Relaxed surfaces of Nb3Ge (P42/n)

Miller indices refer to the conventional cell with roughly a = 10.3 Å, c = 5.3 Å. A slab's termination, or an adsorbate's site, needn't be the most stable one. Unless it was free, the lattice is the bulk crystal's, which may come from another functional.

A (110) slab (16 Ge and 48 Nb atoms), relaxed in r2SCAN:
64
Lattice="5.2643 0 0 0 14.584 0 0 0 27.9492" pbc="T T F"
Nb 4.109 3.371 7.736
Ge 0.302 5.543 7.663
Nb 1.155 10.663 7.736
Ge 4.962 12.835 7.663
Nb 2.908 5.895 7.857
Nb 2.356 13.187 7.857
Nb 0.061 0.841 8.188
Ge 2.679 1.214 8.217
Nb 5.204 8.133 8.188
Ge 2.585 8.507 8.217
Nb 1.506 3.52 8.993
Nb 3.758 10.812 8.993
Nb 1.475 6.519 10.082
Nb 3.789 13.811 10.082
Nb 4.228 4.961 10.192
Nb 1.037 12.253 10.192
Nb 4.071 2.264 10.427
Nb 1.193 9.556 10.427
Nb 1.371 0.724 10.534
Nb 3.893 8.016 10.534
Nb 1.506 3.745 11.697
Nb 3.758 11.037 11.697
Ge 2.852 6.005 12.241
Ge 2.412 13.297 12.241
Ge 0.156 1.71 12.71
Nb 0.195 6.362 12.738
Ge 5.109 9.002 12.71
Nb 5.069 13.654 12.738
Nb 2.768 1.203 13.044
Nb 2.496 8.495 13.044
Nb 4.033 3.83 13.264
Nb 1.232 11.122 13.264
Nb 1.232 3.462 14.685
Nb 4.033 10.754 14.685
Nb 2.496 6.089 14.905
Nb 2.768 13.381 14.905
Nb 5.069 0.93 15.211
Ge 5.109 5.582 15.239
Nb 0.195 8.222 15.211
Ge 0.156 12.874 15.239
Ge 2.412 1.287 15.708
Ge 2.852 8.579 15.708
Nb 3.758 3.547 16.252
Nb 1.506 10.839 16.252
Nb 3.893 6.568 17.415
Nb 1.371 13.86 17.415
Nb 1.193 5.028 17.522
Nb 4.071 12.32 17.522
Nb 1.037 2.331 17.757
Nb 4.228 9.623 17.757
Nb 3.789 0.774 17.868
Nb 1.475 8.066 17.868
Nb 3.758 3.772 18.957
Nb 1.506 11.064 18.957
Ge 2.585 6.078 19.732
Ge 2.679 13.37 19.732
Nb 5.204 6.451 19.761
Nb 0.061 13.743 19.761
Nb 2.356 1.397 20.092
Nb 2.908 8.689 20.092
Nb 1.155 3.921 20.213
Nb 4.109 11.213 20.213
Ge 4.962 1.749 20.286
Ge 0.302 9.041 20.286

A (100) slab (8 Ge and 24 Nb atoms), relaxed in r2SCAN with the first 13 atoms held:
32
Lattice="5.2643 0 0 0 10.3125 0 0 0 24.5526" pbc="T T F"
Nb 1.399 9.931 10.34
Ge 2.456 2.293 10.491
Nb 4.031 5.775 10.577
Nb 1.233 4.538 11.34
Ge 2.809 8.02 11.426
Nb 3.865 0.382 11.577
Nb 0.154 7.906 12.006
Nb 3.757 3.444 12.546
Nb 1.125 1.588 12.67
Ge 5.088 5.624 13.251
Nb 2.478 6.204 13.365
Nb 2.478 9.264 13.708
Ge 5.088 9.845 13.822
Nb 1.763 8.859 7.738
Nb 4.044 6.642 7.824
Ge 5.245 0.544 7.876
Nb 2.598 0.9 8.286
Ge 0.292 4.619 8.564
Nb 2.906 4.217 8.786
Nb 4.184 8.699 9.246
Nb 1.475 6.903 9.384
Nb 5.097 2.352 9.845
Nb 1.163 3.463 14.329
Nb 3.755 1.724 14.51
Nb 0.095 7.628 15.103
Nb 3.811 4.699 15.423
Nb 1.178 0.668 15.701
Ge 2.758 7.415 15.847
Nb 1.176 5.253 16.132
Nb 3.793 9.951 16.192
Ge 2.392 2.849 16.847
Nb 5.043 2.6 16.904

A (120) slab (24 Ge and 72 Nb atoms), relaxed in r2SCAN with the first 48 atoms held:
96
Lattice="5.2643 0 0 0 23.0594 0 0 0 29.2466" pbc="T T F"
Nb 1.399 18.383 11.593
Nb 3.757 9.159 11.663
Ge 2.809 16.188 11.71
Nb 2.787 0.139 12.002
Nb 0.154 15.826 12.178
Nb 4.139 2.961 12.253
Nb 1.233 7.642 12.252
Ge 5.088 13.229 12.271
Ge 0.176 0.607 12.363
Nb 4.031 6.194 12.382
Nb 1.125 10.875 12.382
Nb 5.11 21.069 12.456
Nb 2.478 13.697 12.633
Ge 2.456 20.707 12.924
Nb 1.507 4.677 12.972
Nb 3.865 18.513 13.041
Nb 3.865 11.465 13.899
Nb 1.507 2.241 13.969
Ge 2.456 9.27 14.016
Nb 2.478 16.281 14.308
Nb 5.11 8.908 14.484
Nb 4.031 0.724 14.558
Ge 0.176 6.311 14.577
Nb 1.125 19.102 14.559
Nb 4.139 3.957 14.688
Ge 5.088 16.749 14.669
Nb 1.233 22.335 14.688
Nb 0.154 14.151 14.762
Nb 2.787 6.779 14.939
Ge 2.809 13.79 15.23
Nb 1.399 11.595 15.347
Nb 3.757 20.818 15.278
Nb 1.399 4.547 16.205
Ge 2.809 2.352 16.322
Nb 3.757 18.383 16.275
Nb 2.787 9.363 16.614
Nb 0.154 1.99 16.79
Nb 4.139 12.184 16.865
Nb 1.233 16.866 16.864
Ge 5.088 22.452 16.883
Ge 0.176 9.831 16.975
Nb 4.031 15.418 16.994
Nb 1.125 20.099 16.994
Nb 5.11 7.233 17.068
Nb 2.478 22.92 17.245
Ge 2.456 6.872 17.536
Nb 1.507 13.9 17.584
Nb 3.865 4.677 17.653
Ge 0.2 14.439 7.59
Nb 2.812 13.958 7.691
Nb 3.912 16.651 7.806
Nb 4.022 19.687 7.897
Nb 1.425 21.045 7.906
Ge 2.356 11.421 8.027
Nb 5.023 11.855 8.071
Nb 1.509 18.47 8.518
Nb 3.794 9.377 8.737
Ge 2.485 0.149 9.239
Nb 1.463 16.075 9.361
Nb 4.104 2.186 9.807
Nb 5.168 22.656 9.825
Nb 2.551 7.133 9.947
Ge 5.192 7.498 9.894
Nb 1.135 9.896 9.889
Nb 4.031 14.552 9.948
Nb 1.203 13.053 10.055
Nb 4.117 17.748 10.059
Ge 0.125 20.104 10.051
Ge 2.842 4.524 10.323
Nb 2.754 20.662 10.291
Nb 0.199 4.944 10.386
Nb 3.696 11.626 10.617
Nb 1.445 2.335 10.788
Nb 3.815 20.719 18.433
Nb 1.57 11.453 18.609
Nb 5.067 18.128 18.853
Ge 2.419 18.54 18.925
Nb 2.704 2.408 18.964
Nb 1.125 5.368 19.218
Nb 4.067 10.007 19.188
Nb 0.112 0.313 19.311
Nb 1.253 8.543 19.286
Nb 2.719 15.933 19.301
Ge 0.09 2.922 19.373
Nb 4.12 13.177 19.355
Ge 0.079 15.571 19.351
Nb 1.228 20.892 19.517
Nb 3.834 7.016 19.842
Ge 2.801 22.963 19.951
Nb 3.565 4.575 20.446
Nb 1.473 13.686 20.509
Nb 0.247 11.241 21.164
Ge 2.905 11.628 21.212
Nb 1.323 6.56 21.411
Ge 5.032 8.683 21.637
Nb 2.417 9.08 21.599

A (130) slab (32 Ge and 96 Nb atoms), relaxed in r2SCAN:
128
Lattice="5.2643 0 0 0 32.6109 0 0 0 28.1578" pbc="T T F"
Nb 3.863 24.737 7.75
Nb 1.238 23.461 7.959
Nb 3.939 3.981 8.305
Ge 5.106 18.266 8.345
Nb 1.33 20.513 8.272
Ge 0.225 1.865 8.363
Nb 2.831 1.485 8.476
Nb 2.507 17.806 8.55
Ge 2.505 10.734 8.678
Nb 3.777 22.327 8.744
Ge 2.78 27.093 8.685
Nb 1.676 6.042 8.96
Nb 4.102 12.84 9.128
Ge 2.864 15.273 9.078
Nb 0.211 15.756 9.09
Nb 1.172 29.186 9.194
Ge 2.433 31.595 9.161
Nb 5.079 32.016 9.154
Nb 5.201 10.367 9.354
Nb 0.09 26.605 9.356
Ge 5.156 7.827 9.758
Nb 1.44 13.164 9.846
Nb 1.418 3.733 9.938
Nb 3.818 20.092 9.912
Nb 3.844 29.478 9.913
Nb 2.542 8.418 10.068
Ge 5.146 24.151 10.062
Nb 2.526 24.751 10.194
Nb 4.111 5.452 10.311
Nb 1.177 21.845 10.405
Nb 4.019 2.32 10.692
Nb 1.236 18.68 10.686
Nb 4.025 17.15 10.934
Nb 1.243 0.85 10.986
Nb 2.759 11.138 11.362
Nb 4.088 14.098 11.37
Nb 2.546 27.48 11.425
Nb 1.197 30.42 11.444
Ge 0.109 11.713 11.622
Nb 1.355 6.384 11.717
Nb 1.518 15.805 11.657
Ge 5.198 28.033 11.652
Nb 3.752 32.087 11.747
Nb 3.895 22.669 11.855
Nb 5.148 9.148 12.146
Ge 2.787 4.216 12.211
Ge 2.491 20.515 12.235
Nb 0.126 25.507 12.28
Nb 0.15 3.899 12.69
Ge 2.484 8.856 12.681
Nb 5.136 20.199 12.712
Ge 2.786 25.205 12.793
Ge 5.073 1.323 13.139
Nb 3.864 6.698 13.134
Nb 1.469 13.502 13.058
Ge 0.186 17.618 13.103
Nb 3.8 29.811 13.14
Nb 1.401 23.027 13.209
Nb 2.456 1.861 13.395
Nb 2.801 18.158 13.368
Nb 4.133 15.311 13.551
Nb 1.129 31.635 13.649
Nb 4.024 12.072 13.847
Nb 1.244 28.419 13.93
Nb 1.244 10.714 14.228
Nb 4.024 27.061 14.311
Nb 1.129 7.498 14.509
Nb 4.133 23.822 14.607
Nb 2.456 4.661 14.762
Nb 2.801 20.975 14.79
Nb 1.401 16.106 14.949
Ge 5.073 5.199 15.018
Nb 3.8 9.322 15.018
Nb 3.864 32.435 15.024
Ge 0.186 21.515 15.055
Nb 1.469 25.631 15.1
Ge 2.786 13.928 15.365
Nb 5.136 18.934 15.446
Nb 0.15 2.623 15.468
Ge 2.484 30.277 15.477
Ge 2.787 2.306 15.947
Nb 0.126 13.626 15.878
Ge 2.491 18.618 15.923
Nb 5.148 29.985 16.012
Nb 3.895 16.464 16.303
Nb 1.355 0.138 16.441
Nb 3.752 7.046 16.411
Ge 5.198 11.1 16.506
Nb 1.518 23.328 16.501
Ge 0.109 27.42 16.536
Nb 1.197 8.713 16.714
Nb 2.546 11.653 16.733
Nb 4.088 25.036 16.788
Nb 2.759 27.995 16.795
Nb 1.243 5.672 17.172
Nb 4.025 21.984 17.224
Nb 4.019 4.203 17.465
Nb 1.236 20.453 17.472
Nb 4.111 1.07 17.847
Nb 1.177 17.288 17.753
Nb 2.526 14.382 17.964
Ge 5.146 14.982 18.095
Nb 2.542 30.715 18.09
Nb 1.418 2.789 18.219
Nb 3.844 9.655 18.244
Nb 3.818 19.041 18.246
Nb 1.44 25.969 18.312
Ge 5.156 31.306 18.4
Nb 0.09 12.528 18.802
Nb 5.201 28.766 18.804
Nb 5.079 7.117 19.004
Ge 2.433 7.538 18.997
Nb 1.172 9.947 18.964
Nb 4.102 26.293 19.029
Nb 0.211 23.377 19.068
Ge 2.864 23.86 19.08
Nb 1.676 0.48 19.198
Nb 3.777 16.806 19.414
Ge 2.78 12.04 19.473
Ge 2.505 28.399 19.48
Nb 2.507 21.327 19.607
Nb 2.831 5.038 19.682
Ge 0.225 4.657 19.795
Ge 5.106 20.867 19.813
Nb 3.939 2.541 19.853
Nb 1.33 18.62 19.886
Nb 1.238 15.672 20.199
Nb 3.863 14.396 20.408
